Relaxed structures from a DFT study of the aqueous equilibrium [B(OH)4]⁻ + C4H6O6 ⇌ [B(C4H4O6)(OH)2]⁻ + 2 H2O; ligand, in any protonation state: L-tartrate

They can include metastable forms and fragments. Learned potentials proposed many of the starting structures.

A dissolved species (1 B, 4 C, 6 H and 8 O atoms, charge -1, singlet), relaxed in B3LYP-D4 in a continuum of water:
19
pbc="F F F"
B 1.048 1.205 -0.692
O -0.047 1.249 -1.781
C -1.16 0.711 -1.355
O -2.167 0.551 -2.027
C -1.002 0.306 0.113
O 0.208 0.921 0.52
C -0.937 -1.228 0.261
O -0.021 -1.829 -0.641
C -0.549 -1.646 1.693
O 0.43 -0.956 2.262
O -1.059 -2.598 2.257
H -1.851 0.684 0.703
H -1.93 -1.649 0.057
O 1.903 0.086 -1.049
O 1.776 2.421 -0.576
H 2.703 0.068 -0.505
H 1.227 3.133 -0.218
H 0.799 -1.28 -0.718
H 0.629 -0.149 1.696

A dissolved species (1 B, 4 C, 4 H and 7 O atoms, charge -1, singlet), relaxed in B3LYP-D4 in a continuum of water:
16
pbc="F F F"
B 1.597 -1.225 0.08
O -2.326 0.824 1.018
C -1.552 -0.2 1.306
O -1.649 -0.824 2.348
C -0.551 -0.554 0.214
O 0.366 -1.565 0.61
C 0.352 0.641 -0.211
O 1.607 0.025 -0.504
C -0.252 1.448 -1.366
O 0.424 1.704 -2.375
O -1.456 1.815 -1.152
H -1.135 -0.919 -0.649
H 0.495 1.337 0.634
O 2.651 -2.069 0.152
H -2.044 1.272 0.117
H 3.471 -1.71 -0.221

A dissolved species (1 B, 4 C, 6 H and 8 O atoms, charge -1, singlet), relaxed in B3LYP-D4 in a continuum of water:
19
pbc="F F F"
B 1.838 0.19 0.045
O 1.394 -0.802 1.083
C 0.286 -1.401 0.687
O -0.336 -2.207 1.357
C -0.083 -0.908 -0.712
O 0.985 -0.075 -1.096
C -1.46 -0.196 -0.788
O -2.468 -1.161 -1.002
C -1.846 0.69 0.422
O -1.022 1.566 0.84
O -2.984 0.512 0.896
H -0.156 -1.778 -1.385
H -1.386 0.483 -1.657
O 1.421 1.6 0.539
O 3.237 0.125 -0.124
H 1.84 1.874 1.373
H 3.566 0.784 -0.751
H -3.179 -0.93 -0.371
H 0.354 1.634 0.647

A dissolved species (1 B, 4 C, 6 H and 8 O atoms, charge -1, singlet), relaxed in B3LYP-D4 in a continuum of water:
19
pbc="F F F"
B -0.973 0.324 1.362
O -1.767 1.189 0.354
C -1.527 0.812 -0.875
O -1.97 1.352 -1.877
C -0.597 -0.404 -0.863
O -0.579 -0.822 0.491
C 0.812 -0.024 -1.361
O 1.319 1.148 -0.743
C 1.825 -1.166 -1.136
O 1.75 -1.8 0.025
O 2.694 -1.434 -1.946
H -1 -1.197 -1.511
H 0.769 0.162 -2.442
O 0.161 1.155 1.746
O -1.776 -0.157 2.434
H 1.084 1.159 0.219
H 0.911 -1.512 0.499
H 0.671 0.744 2.459
H -1.807 0.472 3.168

A dissolved species with 12 outer waters (1 B, 4 C, 30 H and 20 O atoms, charge -1, singlet), relaxed in B3LYP-D4 in a continuum of water:
55
pbc="F F F"
B -0.288 1.138 0.072
O -1.528 1.02 -0.846
C -2.344 0.115 -0.39
O -3.361 -0.262 -0.963
C -1.834 -0.411 0.955
O -0.785 0.46 1.296
C -1.336 -1.867 0.822
O -0.425 -2.027 -0.234
C -0.777 -2.293 2.185
O 0.493 -2.596 2.301
O -1.517 -2.34 3.161
H -2.644 -0.378 1.699
H -2.206 -2.516 0.634
O 0.749 0.38 -0.606
O 0.087 2.5 0.3
H 1.618 0.392 -0.146
H -0.488 2.934 0.973
H 0.131 -1.212 -0.358
H 1.066 -2.56 1.474
O -1.031 2.066 -4.068
H -0.869 2.72 -3.35
H -1.893 1.641 -3.855
O -0.391 3.889 -2.043
H 0.422 4.357 -2.283
H -0.174 3.415 -1.203
O 0.114 1.503 3.661
H -0.283 0.988 2.922
H 0.985 1.758 3.282
O 1.46 -2.145 -4.032
H 0.742 -2.424 -4.619
H 1.262 -1.195 -3.812
O 1.069 0.428 -3.318
H 0.304 0.957 -3.653
H 0.959 0.433 -2.337
O 2.314 2.252 2.04
H 1.608 2.455 1.387
H 2.708 1.429 1.684
O 1.312 -3.609 -1.702
H 1.39 -3.09 -2.541
H 0.503 -3.259 -1.277
O 2.461 -2.656 0.544
H 3.09 -3.298 0.909
H 2.19 -3.012 -0.345
O -1.308 3.581 2.446
H -0.988 4.458 2.707
H -0.829 2.948 3.032
O -0.476 -2.955 5.685
H -0.797 -2.746 4.779
H 0.488 -2.999 5.595
O 3.203 -0.025 0.629
H 3.027 -0.998 0.605
H 3.963 0.118 0.044
O -3.455 0.76 -3.57
H -3.473 0.421 -2.645
H -4.218 1.354 -3.631

A dissolved species with 12 outer waters (1 B, 4 C, 30 H and 20 O atoms, charge -1, singlet), relaxed in B3LYP-D4 in a continuum of water:
55
pbc="F F F"
B 1.472 0.447 -0.312
O 0.824 -0.568 0.596
C -0.021 -1.305 -0.07
O -0.708 -2.176 0.457
C -0.014 -0.91 -1.549
O 1.035 0.027 -1.64
C -1.368 -0.348 -2.109
O -2.167 -1.36 -2.663
C -2.125 0.516 -1.077
O -1.615 1.66 -0.81
O -3.157 0.063 -0.549
H 0.209 -1.806 -2.152
H -1.066 0.311 -2.935
O 0.865 1.805 -0.03
O 2.87 0.481 -0.078
H 0.804 2.086 0.989
H 3.3 1.216 -0.583
H -2.506 -1.967 -1.966
H -0.08 1.83 -0.381
O 3.736 2.547 -1.655
H 4.552 2.392 -2.154
H 3.007 2.468 -2.322
O 0.505 2.501 2.345
H -0.481 2.586 2.262
H 0.658 1.711 2.932
O -2.878 -3.264 -0.772
H -2.112 -2.937 -0.244
H -3.664 -3.046 -0.248
O -2.591 -5.95 -1.411
H -2.537 -6.435 -0.575
H -2.701 -5.008 -1.145
O -0.791 3.382 -2.848
H -1.111 2.77 -2.145
H -0.753 4.251 -2.42
O 1.627 2.092 -3.375
H 1.388 1.267 -2.898
H 0.838 2.663 -3.229
O 3.417 -0.233 2.542
H 3.296 0.085 1.617
H 4.121 0.321 2.909
O -3.289 0.155 2.275
H -3.279 0.064 1.298
H -2.552 -0.413 2.592
O -1.092 -1.416 3.11
H -0.904 -1.835 2.24
H -1.296 -2.148 3.712
O 1.014 0.303 3.845
H 1.851 0.033 3.4
H 0.338 -0.36 3.585
O -2.151 2.647 1.753
H -2.025 2.4 0.807
H -2.578 1.839 2.121
O 3.994 -1.985 -0.705
H 4.286 -2.34 0.147
H 3.607 -1.107 -0.484
